Relaxed surfaces of Cu7Ge3 (C2/m)

Miller indices refer to the conventional cell with roughly a = 13.5 Å, b = 3.8 Å, c = 5.4 Å, beta = 102.6°. A slab's termination, or an adsorbate's site, needn't be the most stable one. Unless it was free, the lattice is the bulk crystal's, which may come from another functional.

A (11-2) slab with F added as an adsorbate (28 Cu, 1 F and 12 Ge atoms), relaxed in RPBE with the first 20 atoms held:
41
Lattice="7.1234 0 0 3.15 8.7699 0 0 0 20.9645" pbc="T T F"
Ge 5.719 3.884 5.683
Ge 3.41 1.939 5.826
Ge 9.683 7.287 5.78
Cu 7.159 8.227 5.901
Cu 1.363 0.206 6.005
Cu 5.994 1.242 5.952
Cu 8.127 2.924 6.025
Cu 3.101 4.556 6.046
Cu 7.754 5.569 5.957
Cu 5.067 6.4 5.952
Cu 4.956 2.399 8.038
Ge 6.691 6.792 7.969
Cu 2.984 0.598 8.117
Ge 7.554 1.44 8.119
Cu 7.044 4.138 8.096
Cu 9.172 5.861 8.14
Cu 8.736 8.469 8.069
Cu 2.435 3.184 8.221
Cu 4.066 7.535 8.191
Ge 4.49 4.89 8.261
Ge 4.532 0.93 10.203
Cu 1.948 1.656 10.316
Cu 6.585 2.636 10.278
Cu 6.06 5.229 10.348
Cu 8.097 7.047 10.27
Cu 10.113 8.729 10.338
Cu 4.092 3.443 10.372
Ge 8.626 4.336 10.387
Cu 3.436 6.116 10.412
Ge 5.475 7.809 10.524
Cu 5.859 1.288 12.447
Cu 1.264 0.255 12.522
Cu 8.066 2.848 12.467
Cu 3.061 4.468 12.506
Cu 7.65 5.601 12.457
Cu 7.08 8.234 12.512
Ge 5.61 3.851 12.649
Cu 4.988 6.327 12.561
Ge 9.578 7.323 12.643
Ge 3.279 1.871 13.3
F 3.316 1.94 15.107

A (11-2) slab with F added as an adsorbate (28 Cu, 1 F and 12 Ge atoms), relaxed in RPBE with the first 20 atoms held:
41
Lattice="7.1234 0 0 3.15 8.7699 0 0 0 20.9645" pbc="T T F"
Ge 5.719 3.884 5.683
Ge 3.41 1.939 5.826
Ge 9.683 7.287 5.78
Cu 7.159 8.227 5.901
Cu 1.363 0.206 6.005
Cu 5.994 1.242 5.952
Cu 8.127 2.924 6.025
Cu 3.101 4.556 6.046
Cu 7.754 5.569 5.957
Cu 5.067 6.4 5.952
Cu 4.956 2.399 8.038
Ge 6.691 6.792 7.969
Cu 2.984 0.598 8.117
Ge 7.554 1.44 8.119
Cu 7.044 4.138 8.096
Cu 9.172 5.861 8.14
Cu 8.736 8.469 8.069
Cu 2.435 3.184 8.221
Cu 4.066 7.535 8.191
Ge 4.49 4.89 8.261
Ge 4.54 0.926 10.216
Cu 6.583 2.637 10.244
Cu 1.984 1.719 10.347
Cu 8.091 7.067 10.316
Cu 10.142 8.742 10.273
Cu 4.054 3.416 10.402
Ge 8.578 4.407 10.361
Cu 6.029 5.225 10.419
Cu 3.454 6.114 10.39
Ge 5.47 7.792 10.507
Cu 1.264 0.365 12.446
Cu 5.946 1.285 12.424
Cu 7.987 2.932 12.462
Cu 3.028 4.549 12.51
Cu 7.748 5.565 12.49
Cu 7.143 8.372 12.515
Ge 5.542 3.82 12.632
Cu 4.816 6.378 12.648
Ge 9.636 7.408 12.593
Ge 3.28 2.012 12.805
F 6.526 6.77 13.802

A (11-2) slab (28 Cu and 12 Ge atoms), relaxed in RPBE with the first 20 atoms held:
40
Lattice="7.1234 0 0 3.15 8.7699 0 0 0 20.9645" pbc="T T F"
Ge 5.719 3.884 5.683
Ge 3.41 1.939 5.826
Ge 9.683 7.287 5.78
Cu 7.159 8.227 5.901
Cu 1.363 0.206 6.005
Cu 5.994 1.242 5.952
Cu 8.127 2.924 6.025
Cu 3.101 4.556 6.046
Cu 7.754 5.569 5.957
Cu 5.067 6.4 5.952
Cu 4.956 2.399 8.038
Ge 6.691 6.792 7.969
Cu 2.984 0.598 8.117
Ge 7.554 1.44 8.119
Cu 7.044 4.138 8.096
Cu 9.172 5.861 8.14
Cu 8.736 8.469 8.069
Cu 2.435 3.184 8.221
Cu 4.066 7.535 8.191
Ge 4.49 4.89 8.261
Ge 4.558 0.934 10.209
Cu 6.608 2.648 10.254
Cu 6.058 5.231 10.344
Cu 8.11 7.065 10.266
Cu 10.141 8.74 10.325
Cu 2.004 1.685 10.369
Cu 4.092 3.428 10.422
Ge 8.626 4.376 10.352
Cu 3.446 6.134 10.403
Ge 5.496 7.811 10.498
Cu 5.937 1.288 12.431
Cu 1.293 0.261 12.505
Cu 8.058 2.899 12.455
Cu 3.075 4.569 12.514
Cu 7.699 5.619 12.457
Cu 7.13 8.199 12.514
Ge 5.664 3.895 12.646
Cu 5.032 6.364 12.554
Ge 9.632 7.331 12.674
Ge 3.339 1.939 12.78
